Relaxed point defects in Ag2HgGeTe2Se2 (C2)

Each is one defect in a periodic cell, named by the atoms that it adds and removes. Nearby atoms may have rearranged, and its site needn't be the most stable one. Unless it was free, the lattice is the bulk crystal's, which may come from another functional.

One interstitial H atom (Ag12Ge6HHg6Se12Te12, charge +1), loosely relaxed in r2SCAN+rVV10:
49
Lattice="-4.1194 9.1623 -5.5226 4.1194 9.1623 5.5226 5.2597 0 -10.9606" pbc="T T T"
Se 1.757 7.715 -14.603
Ag 2.711 6.438 -12.584
Te 0.748 10.566 -12.001
Ag 3.153 12.021 -12.012
Te 2.993 7.517 -10.092
Te 2.977 13.685 -9.947
Ag 1.038 9.54 -9.486
Se 5.682 4.641 -9.166
Se -0.858 7.695 -9.138
Se 5.863 10.806 -9.116
Ge 3.957 18.03 -8.284
Ge 3.846 5.949 -8.194
Ge 3.974 11.95 -8.226
H 5.908 3.878 -7.902
Se 2.024 4.707 -7.377
Se 2.09 10.723 -7.449
Ag 0.049 6.476 -7.065
Ag 6.942 9.565 -7.125
Ag 0.209 12.533 -7.135
Te -1.811 10.552 -6.617
Te 4.972 7.547 -6.475
Te 4.984 13.556 -6.414
Hg 2.691 14.847 -5.48
Hg 2.622 2.705 -5.45
Hg 2.694 8.809 -5.436
Te 0.412 7.475 -4.558
Te 0.398 13.527 -4.595
Te 7.014 10.497 -4.541
Ag -1.614 9.468 -4.153
Ag 5.047 6.578 -3.944
Ag 5.192 12.617 -3.875
Se 3.257 4.659 -3.579
Se 3.317 10.773 -3.564
Ge 1.338 18.022 -2.852
Ge 1.349 5.819 -2.75
Ge 1.395 11.921 -2.778
Se -0.402 10.502 -2.108
Se -0.57 4.663 -1.935
Se 6.222 7.654 -1.912
Ag 4.168 9.302 -1.612
Te 2.287 13.583 -0.949
Te 2.333 7.337 -0.844
Hg -0.164 2.394 -0.383
Hg 0.012 14.882 -0.031
Hg 0.117 8.729 0.08
Te 4.468 10.483 0.86
Ag 2.636 12.525 1.55
Ag 2.561 6.228 1.702
Se 3.569 7.715 3.565

One interstitial H atom (Ag12Ge6HHg6Se12Te12, charge -1), loosely relaxed in r2SCAN+rVV10:
49
Lattice="-4.1194 9.1623 -5.5226 4.1194 9.1623 5.5226 5.2597 0 -10.9606" pbc="T T T"
Se 1.714 7.671 -14.54
Ag 2.665 6.43 -12.475
Ag 2.696 12.559 -12.372
Te 0.802 10.495 -11.865
H 3.248 4.347 -10.249
Te 3.058 7.557 -10.015
Te 2.973 13.672 -9.923
Ag 1.016 9.498 -9.318
Ge 3.723 5.219 -9.067
Se -0.9 7.646 -9.106
Se 6.022 4.57 -9.014
Se 5.879 10.732 -8.932
Ge 3.951 11.935 -8.206
Ge 3.958 18.056 -8.209
Se 2.022 4.634 -7.479
Se 2.097 10.728 -7.333
Ag 0.162 12.562 -7.051
Ag 0.07 6.432 -7.036
Ag 6.556 9.347 -6.812
Te 4.934 7.152 -6.553
Te -1.642 10.382 -6.476
Te 4.905 13.502 -6.315
Hg 2.792 8.47 -5.555
Hg 2.65 2.747 -5.522
Hg 2.619 14.856 -5.549
Te 0.361 7.456 -4.519
Te 7.247 10.589 -4.487
Te 0.339 13.604 -4.524
Ag 5.111 6.6 -3.93
Ag -1.606 9.452 -3.863
Ag 4.997 12.32 -3.761
Se 3.068 10.591 -3.562
Se 3.236 4.669 -3.523
Ge 1.339 18.014 -2.754
Ge 1.298 5.803 -2.714
Ge 1.301 11.93 -2.728
Se 6.157 7.743 -1.87
Se -0.614 10.787 -1.888
Se -0.545 4.616 -1.821
Ag 4.239 9.576 -1.485
Te 2.33 7.458 -0.937
Te 2.285 13.543 -0.884
Hg -0.027 14.894 -0.077
Hg 0.103 8.825 0.02
Hg 0.325 2.551 0.139
Te 4.506 10.577 1.024
Ag 2.557 6.524 1.61
Ag 2.505 12.574 1.687
Se 3.515 7.777 3.64

One interstitial Cl atom (Ag12ClGe6Hg6Se12Te12, charge -1), relaxed in r2SCAN+rVV10:
49
Lattice="-4.1194 9.1623 -5.5226 4.1194 9.1623 5.5226 5.2597 0 -10.9606" pbc="T T T"
Se 1.7 7.592 -14.626
Ag 2.715 12.361 -12.682
Ag 2.383 6.168 -12.558
Te 1.067 10.206 -11.925
Te 2.905 13.585 -10.242
Te 3.005 7.341 -10.096
Ag 0.848 9.125 -9.308
Se 5.92 10.703 -9.303
Se -1.284 7.703 -9.091
Se 5.966 4.72 -9.037
Ge 3.989 11.883 -8.574
Ge 3.985 18.017 -8.293
Ge 4.049 5.832 -8.158
Se 2.062 10.717 -7.67
Ag 0.09 6.587 -7.098
Ag 6.778 9.83 -7.042
Ag 0.138 12.418 -6.935
Se 2.545 4.688 -6.783
Te 5.007 7.622 -6.469
Te 4.914 13.103 -6.537
Te -1.897 10.567 -6.33
Hg 2.609 14.537 -5.993
Hg 2.642 8.859 -5.67
Hg 3.071 2.403 -5.265
Te 0.453 7.489 -4.59
Te 0.398 13.658 -4.531
Te 7.121 10.644 -4.447
Ag 5.148 6.518 -3.981
Ag -1.589 9.369 -3.867
Cl 4.69 14.434 -3.835
Se 3.244 10.823 -3.657
Se 3.362 4.629 -3.407
Ge 1.425 5.837 -2.755
Ge 1.369 11.97 -2.761
Ag 5.401 12.117 -2.745
Se -0.557 4.76 -1.958
Se -0.475 10.712 -1.956
Se 6.193 7.714 -1.916
Ag 4.251 9.637 -1.563
Te 2.42 7.5 -0.986
Te 2.282 13.657 -0.961
Hg -0.074 14.914 -0.228
Hg -0.011 2.865 -0.017
Hg 0.041 8.556 -0.017
Te 4.598 10.744 0.924
Ag 2.606 6.553 1.578
Ag 2.559 12.612 1.558
Ge 5.327 9.078 2.821
Se 3.404 7.919 3.607

One interstitial Cl atom (Ag12ClGe6Hg6Se12Te12, charge +1), loosely relaxed in r2SCAN+rVV10:
49
Lattice="-4.1194 9.1623 -5.5226 4.1194 9.1623 5.5226 5.2597 0 -10.9606" pbc="T T T"
Se 1.593 7.69 -14.923
Ag 2.53 6.431 -12.899
Ag 3.227 12.524 -12.213
Te 0.942 10.512 -12.086
Hg 5.078 14.677 -11.125
Hg 5.159 2.752 -11.048
Hg 5.033 9.04 -11.041
Te 2.312 8.375 -10.864
Cl 3.449 5.943 -9.863
Te 2.853 13.562 -9.802
Ag 0.484 10.068 -9.234
Se 5.879 10.797 -9.063
Se -0.814 7.729 -9.005
Se 6.072 4.22 -8.773
Ge 3.929 18.037 -8.421
Ge 4.023 11.936 -8.116
Ge 4.199 5.334 -7.868
Se 2.271 10.538 -7.366
Ag 0.233 12.157 -7.183
Se 2.178 4.364 -7.098
Ag 0.166 6.188 -7.132
Ag 7.037 9.557 -7.113
Te 5.068 7.418 -6.564
Te -1.952 10.522 -6.482
Te 5.04 13.534 -6.291
Hg 2.797 15.022 -5.547
Hg 2.837 8.602 -5.326
Hg 2.725 2.664 -5.031
Te 0.555 13.545 -4.795
Te 0.447 7.387 -4.64
Te 7.012 10.569 -4.588
Ag -1.544 9.272 -4.08
Ag 5.044 6.642 -3.958
Ag 5.161 12.579 -3.69
Se 3.325 10.687 -3.532
Se 3.279 4.756 -3.316
Ge 1.431 11.967 -2.902
Ge 1.26 5.869 -2.665
Ge 1.299 17.948 -2.727
Se -0.466 10.746 -2.235
Se -0.68 4.683 -1.998
Se 6.206 7.737 -1.919
Ag 3.974 9.187 -1.52
Te 2.245 13.53 -0.957
Te 1.99 7.439 -0.701
Te 4.536 10.367 0.906
Ag 2.731 12.402 1.509
Ag 2.63 6.047 1.57
Se 3.492 7.585 3.487

One interstitial Cl atom (Ag12ClGe6Hg6Se12Te12, atomic moments summing to 0.7 μB), loosely relaxed in r2SCAN+rVV10:
49
Lattice="-4.1194 9.1623 -5.5226 4.1194 9.1623 5.5226 5.2597 0 -10.9606" pbc="T T T"
Se 1.668 7.654 -14.411
Ag 2.417 6.166 -12.435
Ag 2.666 12.8 -12.448
Te 0.736 10.632 -12.059
Cl 3.877 2.531 -10.267
Te 2.986 7.525 -10.14
Te 2.966 13.773 -9.933
Ag 1.014 9.53 -9.583
Se 6.033 4.846 -9.062
Se -0.835 7.672 -9.086
Se 5.835 10.778 -9.063
Ge 3.914 5.775 -8.428
Ge 3.958 11.989 -8.259
Ge 3.842 17.865 -7.986
Se 2.004 4.581 -7.586
Se 1.968 10.876 -7.569
Ag 0.133 6.378 -7.066
Ag 6.813 9.407 -7.107
Ag 0.034 12.731 -6.981
Te 4.808 7.316 -6.523
Te -1.502 10.382 -6.401
Te 5.01 13.167 -6.164
Hg 2.501 8.792 -5.904
Hg 2.667 2.851 -5.474
Hg 2.771 14.498 -5.334
Te 0.329 7.572 -4.621
Te 0.287 13.711 -4.431
Te 6.279 9.426 -4.306
Ag 5.14 6.847 -3.765
Ag -1.72 9.463 -3.782
Se 3.327 4.835 -3.567
Se 2.846 10.592 -3.543
Ag 5.084 11.935 -3.549
Ge 1.404 6.039 -2.826
Ge 1.455 18.107 -2.766
Ge 1.151 11.952 -2.69
Se -0.489 4.854 -2.029
Se -0.775 10.857 -1.829
Ag 4.343 9.602 -1.551
Se 6.198 7.467 -1.426
Te 2.345 7.595 -0.922
Te 2.286 13.544 -0.916
Hg 0.831 3.218 -0.417
Hg 0.002 8.824 -0.104
Hg 0.064 14.881 0.047
Te 4.561 10.625 1.006
Ag 2.549 6.791 1.7
Ag 2.53 12.55 1.656
Se 3.685 7.867 3.725

One interstitial Al atom (Ag12AlGe6Hg6Se12Te12, charge +3), loosely relaxed in r2SCAN+rVV10:
49
Lattice="-4.1194 9.1623 -5.5226 4.1194 9.1623 5.5226 5.2597 0 -10.9606" pbc="T T T"
Se 1.45 7.581 -14.541
Ag 2.915 12.474 -12.481
Ag 2.883 6.573 -12.444
Te 0.826 10.608 -11.912
Te 2.963 7.575 -9.95
Te 2.827 13.484 -9.934
Ag 1.016 9.644 -9.394
Se -0.799 7.742 -9.158
Se 5.768 10.694 -8.947
Se 5.93 4.723 -8.847
Ge 3.929 5.871 -8.2
Ge 3.877 11.897 -8.108
Ge 3.809 18.12 -8.033
Se 2.09 4.54 -7.507
Se 1.956 10.757 -7.294
Ag 0.217 6.367 -7.234
Ag 6.846 9.159 -7.142
Ag 0.139 12.628 -6.924
Te 4.939 13.692 -6.501
Te 4.892 7.365 -6.281
Te -2.054 10.474 -6.296
Hg 2.628 2.694 -5.482
Hg 2.63 8.771 -5.48
Hg 2.629 14.81 -5.483
Te 0.368 7.359 -4.688
Te 7.31 10.48 -4.662
Te 0.32 13.693 -4.462
Ag 5.117 12.632 -4.037
Ag -1.57 9.158 -3.809
Ag 5.048 6.362 -3.74
Se 3.301 10.76 -3.67
Se 3.172 4.538 -3.457
Ge 1.382 11.901 -2.851
Ge 1.452 18.121 -2.933
Ge 1.332 5.868 -2.766
Se -0.667 4.719 -2.119
Se -0.507 10.701 -2.007
Se 6.058 7.739 -1.812
Ag 4.253 9.65 -1.573
Te 2.301 7.578 -1.025
Te 2.443 13.487 -1.031
Hg 0.001 3.307 -0.001
Hg 0.005 8.763 0
Hg 0.011 14.028 0.009
Al -0.004 18.147 -0.006
Te 4.429 10.608 0.949
Ag 2.378 6.578 1.47
Ag 2.335 12.472 1.516
Se 3.813 7.575 3.57

One interstitial Al atom (Ag12AlGe6Hg6Se12Te12, charge +1), relaxed in r2SCAN+rVV10:
49
Lattice="-4.1194 9.1623 -5.5226 4.1194 9.1623 5.5226 5.2597 0 -10.9606" pbc="T T T"
Al 1.161 9.061 -16.372
Se 1.666 7.479 -14.637
Ag 2.545 12.281 -12.485
Ag 2.86 6.784 -12.342
Te 0.742 10.177 -12.151
Hg 4.93 3.507 -11.188
Hg 4.974 8.696 -11.149
Te 2.997 13.566 -10.093
Te 2.832 7.579 -9.765
Ag 0.974 9.87 -9.457
Se -0.739 7.778 -9.085
Se 5.67 10.679 -9.104
Se 5.911 4.68 -8.924
Ge 3.925 12.01 -8.197
Ge 4.009 5.866 -8.14
Se 2.21 4.497 -7.412
Se 1.983 10.917 -7.353
Ag 0.2 6.231 -7.235
Ag 6.771 9.377 -7.175
Ag 0.04 12.706 -6.866
Te 5.051 13.684 -6.472
Te 5.025 7.395 -6.251
Te -2.087 10.559 -6.315
Hg 2.822 8.955 -5.642
Hg 2.812 2.476 -5.537
Hg 2.778 14.696 -5.272
Te 0.575 7.511 -4.831
Te 7.396 10.658 -4.778
Te 0.378 13.654 -4.358
Ag -1.443 9.159 -3.897
Ag 5.152 12.672 -3.947
Ag 5.127 6.256 -3.744
Se 3.351 10.759 -3.596
Se 3.153 4.496 -3.5
Ge 1.426 6.001 -2.891
Ge 7.422 8.483 -2.752
Ge 1.38 11.846 -2.765
Ge 1.481 18.113 -2.843
Se -0.68 5.007 -2.311
Se -0.607 10.727 -2.013
Se 5.727 7.351 -1.484
Ag 4.197 9.505 -1.513
Te 2.152 7.579 -0.92
Te 2.523 13.349 -0.948
Hg 0.284 14.37 0.216
Te 4.51 10.603 0.986
Ag 2.43 6.54 1.59
Ag 2.373 12.347 1.688
Se 3.794 7.654 3.64

One interstitial Al atom (Ag12AlGe6Hg6Se12Te12, charge +2, atomic moments summing to 0.7 μB), loosely relaxed in r2SCAN+rVV10:
49
Lattice="-4.1194 9.1623 -5.5226 4.1194 9.1623 5.5226 5.2597 0 -10.9606" pbc="T T T"
Se 1.598 7.604 -14.51
Ag 2.693 6.1 -12.695
Ag 2.816 12.687 -12.362
Te 0.801 10.6 -11.978
Hg 5.107 9.432 -11.018
Hg 5.184 14.804 -11.001
Al 5.268 5.918 -10.923
Te 3.213 7.423 -10.246
Te 2.909 13.677 -9.872
Ag 0.981 9.53 -9.509
Se -0.858 7.673 -9.171
Se 5.664 4.443 -9.044
Se 5.909 10.825 -8.889
Ge 3.931 11.952 -8.173
Ge 3.873 18.017 -8.134
Ge 3.695 5.747 -8.047
Se 2.085 10.633 -7.482
Ag 0.142 12.423 -7.251
Se 1.799 4.538 -7.244
Ag 0.109 6.564 -7.075
Ag 6.923 9.36 -6.993
Te -1.635 10.326 -6.523
Te 4.88 7.474 -6.401
Te 4.906 13.448 -6.26
Hg 2.567 2.51 -5.465
Hg 2.588 8.722 -5.499
Hg 2.66 14.894 -5.539
Te 0.4 13.497 -4.743
Te 0.271 7.512 -4.538
Te 7.034 10.441 -4.477
Ag -1.817 9.384 -3.925
Ag 5.099 6.633 -3.848
Se 3.308 4.666 -3.654
Ag 5.083 12.354 -3.743
Se 3.135 10.599 -3.477
Ge 1.451 5.87 -2.907
Ge 1.331 11.993 -2.817
Ge 1.335 17.962 -2.81
Se -0.698 10.911 -2.16
Se -0.308 4.498 -1.917
Se 6.068 7.748 -1.769
Ag 4.216 9.606 -1.38
Te 2.262 13.659 -1.008
Te 2.026 7.444 -0.797
Hg 0.172 1.984 0.181
Te 4.376 10.59 1.125
Ag 2.341 12.734 1.528
Ag 2.573 6.118 1.647
Se 3.553 7.61 3.531

One interstitial B atom (Ag12BGe6Hg6Se12Te12, charge +3), loosely relaxed in r2SCAN+rVV10:
49
Lattice="-4.1194 9.1623 -5.5226 4.1194 9.1623 5.5226 5.2597 0 -10.9606" pbc="T T T"
Se 1.432 7.684 -14.796
Ag 2.91 6.798 -12.561
Ag 2.821 12.47 -12.613
Te 0.847 10.53 -11.96
Te 2.806 13.459 -10.029
Te 2.927 7.589 -9.947
Ag 1.002 9.695 -9.365
Se -0.79 7.763 -9.117
Se 5.744 10.759 -9.018
Se 5.935 4.821 -8.918
Ge 3.909 5.871 -8.202
Ge 3.869 11.961 -8.143
Ge 3.79 18.112 -8.131
Se 2.141 4.423 -7.564
Ag 6.672 8.926 -7.481
Ag 0.233 6.22 -7.309
Se 1.947 10.842 -7.284
Ag 0.178 12.743 -6.826
Te 4.955 13.808 -6.592
Te 4.831 7.315 -6.216
Te -2.275 10.231 -6.033
Hg 2.628 2.551 -5.485
Hg 2.625 8.86 -5.483
Hg 2.629 14.839 -5.485
Te 7.544 10.237 -4.93
Te 0.423 7.31 -4.75
Te 0.306 13.808 -4.373
Ag 5.074 12.745 -4.137
Ag 5.029 6.22 -3.663
Se 3.311 10.84 -3.679
Ag -1.409 8.922 -3.473
Se 3.12 4.422 -3.404
Ge 1.352 5.869 -2.766
Ge 1.39 11.961 -2.82
Ge 1.471 18.114 -2.833
Se -0.67 4.817 -2.044
Se 6.048 7.761 -1.852
Se -0.483 10.759 -1.941
Ag 4.265 9.699 -1.598
Te 2.341 7.586 -1.024
Te 2.458 13.457 -0.935
Hg 0.009 3.293 0
Hg 0.007 8.71 0
Hg 0.001 14.13 0
B 0.002 18.049 -0.002
Te 4.411 10.531 0.997
Ag 2.35 6.807 1.594
Ag 2.437 12.472 1.65
Se 3.831 7.683 3.832

One interstitial B atom (Ag12BGe6Hg6Se12Te12, charge +1), loosely relaxed in r2SCAN+rVV10:
49
Lattice="-4.1194 9.1623 -5.5226 4.1194 9.1623 5.5226 5.2597 0 -10.9606" pbc="T T T"
Se 1.655 7.847 -14.584
Ag 2.455 6.393 -12.634
Ag 2.583 12.509 -12.499
Te 0.902 10.399 -11.785
Hg 5.028 2.88 -11.046
Hg 5.05 15.128 -10.908
Te 2.822 13.644 -10.061
Te 2.738 6.815 -9.844
Ag 1.212 9.113 -9.372
Se 6.183 4.659 -9.106
Se 5.644 10.499 -9.03
Se -0.997 7.706 -8.917
B 1.586 5.326 -8.635
Ge 3.844 11.937 -8.362
Ge 3.897 18.214 -8.218
Ge 4.535 5.946 -8.061
Ag -0.255 5.633 -7.466
Se 1.985 10.724 -7.512
Se 2.713 4.688 -7.173
Ag -0.008 12.426 -7.115
Ag 7.06 9.961 -6.86
Te 4.965 13.346 -6.467
Te -2.043 10.678 -6.416
Te 5.205 7.77 -6.31
Hg 2.632 8.704 -5.72
Hg 2.866 15.041 -5.59
Hg 2.847 2.472 -5.124
Te 0.391 7.219 -5.016
Te 0.561 13.664 -4.737
Te 6.928 10.856 -4.287
Ag -1.321 9.175 -4.233
Ag 5.135 6.581 -3.88
Ag 4.534 12.785 -3.726
Se 3.24 4.715 -3.554
Se 3.034 10.684 -3.561
Ge 1.235 5.852 -2.932
Ge 1.217 12.022 -2.829
Ge 1.273 18.201 -2.751
Se -0.77 10.797 -2.273
Se -0.713 4.752 -2.099
Se 6.175 7.801 -1.856
Ag 3.951 9.296 -1.57
Te 2.153 7.284 -0.911
Te 1.889 13.44 -0.718
Hg 0.391 9.301 -0.481
Te 4.474 10.551 0.837
Ag 2.906 6.39 1.692
Ag 2.411 12.199 1.745
Se 3.465 7.942 3.61

One interstitial B atom (Ag12BGe6Hg6Se12Te12, charge +2, atomic moments summing to 0.6 μB), loosely relaxed in r2SCAN+rVV10:
49
Lattice="-4.1194 9.1623 -5.5226 4.1194 9.1623 5.5226 5.2597 0 -10.9606" pbc="T T T"
Se 1.472 7.673 -14.814
Ag 2.789 12.434 -12.657
Ag 2.916 6.837 -12.591
Te 0.819 10.483 -11.991
Te 2.82 13.437 -10.063
Te 2.917 7.575 -9.954
Ag 1.008 9.692 -9.38
Se -0.738 7.692 -9.143
Se 5.739 10.75 -9.046
Se 5.929 4.856 -8.915
Ge 3.901 5.877 -8.185
Ge 3.881 11.963 -8.164
Ge 3.737 18.042 -8.169
Se 2.138 4.432 -7.53
Ag 6.693 9.003 -7.431
Se 1.951 10.857 -7.301
Ag 0.201 6.214 -7.242
Ag 0.169 12.755 -6.843
Te 4.971 13.789 -6.597
Te 4.824 7.362 -6.239
Te -2.261 10.26 -6.035
Hg 2.63 2.513 -5.484
Hg 2.628 8.886 -5.482
Hg 2.628 14.804 -5.484
Te 7.525 10.261 -4.927
Te 0.434 7.36 -4.726
Te 0.286 13.789 -4.368
Ag 5.089 12.757 -4.121
Ag 5.062 6.213 -3.723
Se 3.308 10.859 -3.664
Ag -1.432 9.002 -3.528
Se 3.124 4.431 -3.435
Ge 1.36 5.873 -2.78
Ge 1.379 11.965 -2.8
Ge 1.527 18.04 -2.795
Se -0.667 4.85 -2.049
Se -0.476 10.749 -1.915
Se 5.998 7.697 -1.826
Ag 4.254 9.698 -1.584
Te 2.349 7.573 -1.014
Te 2.441 13.44 -0.902
Hg 0.007 3.283 0
Hg 0.005 8.679 0
Hg 0 14.257 -0.003
B 0.002 18.069 -0.001
Te 4.444 10.484 1.028
Ag 2.345 6.845 1.627
Ag 2.471 12.436 1.688
Se 3.788 7.673 3.852

One interstitial Li atom (Ag12Ge6Hg6LiSe12Te12, charge +1), loosely relaxed in r2SCAN+rVV10:
49
Lattice="-4.1194 9.1623 -5.5226 4.1194 9.1623 5.5226 5.2597 0 -10.9606" pbc="T T T"
Se 1.649 7.647 -14.521
Ag 2.797 6.457 -12.502
Ag 2.779 12.511 -12.53
Te 0.8 10.538 -11.914
Te 2.973 7.492 -10.004
Te 2.935 13.537 -10.008
Ag 1.044 9.522 -9.404
Se -0.865 7.69 -9.109
Se 5.858 4.647 -8.99
Se 5.834 10.717 -9.012
Ge 3.93 5.821 -8.221
Ge 3.937 11.905 -8.2
Ge 3.896 18.052 -8.139
Se 2.044 4.614 -7.43
Se 2.031 10.751 -7.368
Ag 0.119 6.418 -7.093
Ag 6.861 9.411 -7.016
Ag 0.147 12.595 -7.017
Te -1.853 10.53 -6.451
Te 4.925 13.601 -6.455
Te 4.917 7.429 -6.395
Hg 2.63 2.677 -5.483
Hg 2.631 8.745 -5.487
Hg 2.629 14.825 -5.485
Te 0.347 7.43 -4.573
Te 7.111 10.53 -4.509
Te 0.336 13.6 -4.508
Ag 5.144 6.418 -3.874
Ag -1.593 9.411 -3.942
Ag 5.106 12.596 -3.945
Se 3.229 10.749 -3.596
Se 3.218 4.615 -3.535
Ge 1.325 11.904 -2.762
Ge 1.367 18.052 -2.824
Ge 1.332 5.823 -2.746
Se -0.597 4.649 -1.976
Se 6.126 7.69 -1.856
Se -0.572 10.72 -1.947
Ag 4.22 9.525 -1.56
Te 2.291 7.492 -0.961
Te 2.327 13.536 -0.955
Hg -0.004 2.823 -0.004
Hg 0.003 8.759 0
Hg 0.001 14.653 -0.002
Li 0.002 18.217 -0.008
Te 4.46 10.538 0.952
Ag 2.465 6.453 1.536
Ag 2.478 12.511 1.567
Se 3.612 7.645 3.555

One interstitial Li atom (Ag12Ge6Hg6LiSe12Te12, charge -1), loosely relaxed in r2SCAN+rVV10:
49
Lattice="-4.1194 9.1623 -5.5226 4.1194 9.1623 5.5226 5.2597 0 -10.9606" pbc="T T T"
Se 1.655 7.864 -14.631
Ag 2.621 6.412 -12.754
Ag 2.79 12.636 -12.59
Te 0.714 10.673 -11.994
Hg 5.043 2.472 -11.062
Hg 5.105 8.875 -10.94
Hg 4.927 15.086 -10.848
Te 2.885 7.379 -10.162
Te 2.782 13.507 -10.012
Ag 1.065 9.647 -9.513
Se 5.991 4.372 -9.289
Se -0.81 7.727 -9.093
Se 5.821 10.762 -9.088
Ge 4.16 5.677 -8.479
Ge 3.886 11.872 -8.26
Ge 3.864 18.121 -8.207
Se 2.129 4.721 -7.499
Li 2.275 7.949 -7.317
Se 2.145 10.56 -7.326
Ag 0.079 12.191 -7.257
Ag -0.018 6.255 -7.12
Ag 6.651 9.273 -7.144
Te 4.893 7.232 -6.538
Te -1.966 10.44 -6.486
Te 4.936 13.525 -6.51
Hg 2.523 2.812 -5.528
Hg 2.745 14.9 -5.451
Te 0.42 13.513 -4.781
Te 0.483 7.418 -4.649
Te 6.879 10.389 -4.606
Hg 3.273 8.526 -4.373
Ag -1.375 9.385 -4.001
Ag 5.119 6.407 -3.853
Ag 5.243 12.617 -3.947
Se 3.131 4.634 -3.495
Se 3.16 11.104 -3.381
Ge 1.302 17.986 -2.811
Ge 1.193 5.802 -2.75
Ge 1.221 12.2 -2.654
Se -0.686 4.599 -1.953
Se -0.608 10.821 -1.998
Se 6.186 7.677 -1.841
Ag 4.059 9.319 -1.679
Te 2.076 7.478 -0.929
Te 2 13.798 -0.749
Te 4.484 10.409 0.821
Ag 2.639 6.224 1.454
Ag 2.67 12.402 1.507
Se 3.461 7.668 3.449

One interstitial Li atom (Ag12Ge6Hg6LiSe12Te12, atomic moments summing to 0.7 μB), relaxed in r2SCAN+rVV10:
49
Lattice="-4.1194 9.1623 -5.5226 4.1194 9.1623 5.5226 5.2597 0 -10.9606" pbc="T T T"
Se 1.69 7.783 -14.623
Ag 2.637 6.404 -12.683
Ag 2.799 12.615 -12.584
Te 0.757 10.615 -12.018
Hg 5.088 2.509 -11.044
Hg 5.146 8.826 -10.937
Hg 5.036 14.987 -10.893
Te 2.904 7.377 -10.116
Te 2.81 13.548 -10.025
Ag 1.032 9.661 -9.501
Se 5.883 4.453 -9.199
Se -0.848 7.73 -9.121
Se 5.802 10.785 -9.124
Ge 4.049 5.708 -8.366
Ge 3.88 11.897 -8.267
Ge 3.894 18.057 -8.226
Se 2.085 4.707 -7.412
Li 2.209 8.03 -7.355
Se 2.109 10.619 -7.339
Ag 6.825 9.467 -7.168
Ag 0.083 12.302 -7.222
Ag -0.038 6.331 -7.116
Te 4.949 7.391 -6.58
Te -1.94 10.485 -6.506
Te 4.902 13.532 -6.482
Hg 2.587 2.694 -5.477
Hg 2.674 14.854 -5.456
Te 0.372 13.503 -4.708
Te 0.403 7.419 -4.616
Te 6.928 10.401 -4.574
Hg 3.075 8.5 -4.494
Ag 5.078 6.487 -3.962
Ag -1.476 9.437 -4.013
Ag 5.293 12.628 -3.929
Se 3.155 4.639 -3.54
Se 3.23 11 -3.447
Ge 1.295 18.003 -2.809
Ge 1.208 5.77 -2.742
Ge 1.253 12.064 -2.701
Se -0.681 4.584 -1.954
Se -0.607 10.769 -1.981
Se 6.184 7.621 -1.891
Ag 4.092 9.261 -1.7
Te 2.113 7.433 -0.915
Te 2.087 13.698 -0.835
Te 4.468 10.398 0.817
Ag 2.59 6.251 1.528
Ag 2.67 12.411 1.501
Se 3.487 7.675 3.491

One interstitial Na atom (Ag12Ge6Hg6NaSe12Te12, charge +1), loosely relaxed in r2SCAN+rVV10:
49
Lattice="-4.1194 9.1623 -5.5226 4.1194 9.1623 5.5226 5.2597 0 -10.9606" pbc="T T T"
Se 1.696 7.731 -14.538
Ag 2.859 6.477 -12.585
Ag 2.717 12.516 -12.604
Te 0.798 10.54 -11.887
Hg 5.211 14.88 -10.874
Na 3.43 4.31 -10.381
Te 3.017 7.49 -9.981
Te 2.942 13.501 -10.048
Ag 1.081 9.492 -9.387
Se -0.822 7.646 -9.083
Se 5.844 4.773 -8.965
Se 5.817 10.72 -8.975
Ge 3.911 11.913 -8.198
Ge 3.934 18.014 -8.099
Ge 4.056 6.002 -8.027
Se 2.184 4.6 -7.442
Se 1.997 10.781 -7.349
Ag 0.14 6.2 -7.164
Ag 6.916 9.472 -6.978
Ag 0.107 12.627 -7.008
Te -1.753 10.473 -6.52
Te 4.839 13.667 -6.472
Te 4.901 7.614 -6.196
Hg 2.63 2.643 -5.396
Hg 2.517 8.835 -5.41
Hg 2.539 14.84 -5.373
Te 0.315 7.349 -4.634
Te 0.249 13.59 -4.473
Te 6.898 10.453 -4.359
Ag -1.49 9.398 -3.998
Ag 4.78 12.827 -3.85
Ag 5.228 6.348 -3.793
Se 3.206 4.641 -3.534
Se 3.165 10.804 -3.514
Ge 1.386 17.976 -2.796
Ge 1.312 5.832 -2.73
Ge 1.247 11.945 -2.685
Se -0.534 4.563 -1.941
Se -0.636 10.712 -1.938
Se 6.156 7.671 -1.787
Ag 4.272 9.506 -1.583
Te 2.301 7.502 -0.969
Te 2.22 13.568 -0.872
Hg -0.18 1.843 -0.281
Hg 0.016 8.783 -0.021
Te 4.463 10.471 0.971
Ag 2.466 6.563 1.58
Ag 2.507 12.475 1.601
Se 3.59 7.69 3.61

One interstitial Na atom (Ag12Ge6Hg6NaSe12Te12, charge -1), loosely relaxed in r2SCAN+rVV10:
49
Lattice="-4.1194 9.1623 -5.5226 4.1194 9.1623 5.5226 5.2597 0 -10.9606" pbc="T T T"
Se 1.75 7.743 -14.467
Ge -0.077 9.126 -13.827
Ag 2.681 12.426 -12.46
Ag 2.468 6.312 -12.445
Te 0.697 10.594 -11.796
Te 3.094 7.461 -10.023
Te 3.122 13.608 -10.019
Ag 1.058 9.296 -9.365
Se -0.988 7.662 -9.132
Se 5.927 10.708 -9.05
Se 5.895 4.712 -8.895
Ge 3.889 5.81 -8.178
Ge 4.051 11.903 -8.239
Se 1.87 4.707 -7.461
Se 2.111 10.754 -7.478
Ag -0.016 12.389 -7.299
Ag 6.695 9.262 -7.066
Ag 0.026 6.649 -6.969
Hg 1.844 14.438 -6.702
Te -1.738 10.463 -6.377
Te 4.823 7.387 -6.279
Te 4.845 13.427 -6.325
Hg 2.414 2.676 -5.596
Hg 2.66 8.951 -5.449
Te 7.411 10.613 -4.77
Te 0.386 7.617 -4.478
Te 0.122 13.147 -4.428
Ag 5.284 6.375 -3.769
Ag -1.656 9.562 -3.795
Ag 5.428 12.206 -3.85
Na 3.034 14.01 -3.85
Se 3.163 4.659 -3.72
Se 3.089 10.855 -3.457
Ge 1.401 5.907 -2.769
Ge 1.347 18.055 -2.69
Ge 1.084 11.809 -2.449
Se 6.276 8.009 -1.98
Se -0.522 4.843 -1.858
Ag 4.303 9.661 -1.551
Se -0.719 10.511 -1.609
Te 2.555 7.396 -0.917
Te 2.322 13.521 -0.78
Hg 0.281 2.968 -0.045
Hg 0.088 14.99 0.003
Hg 0.254 8.534 0.081
Te 4.37 10.504 1.073
Ag 2.79 6.27 1.582
Ag 2.57 12.565 1.816
Se 3.567 7.676 3.604
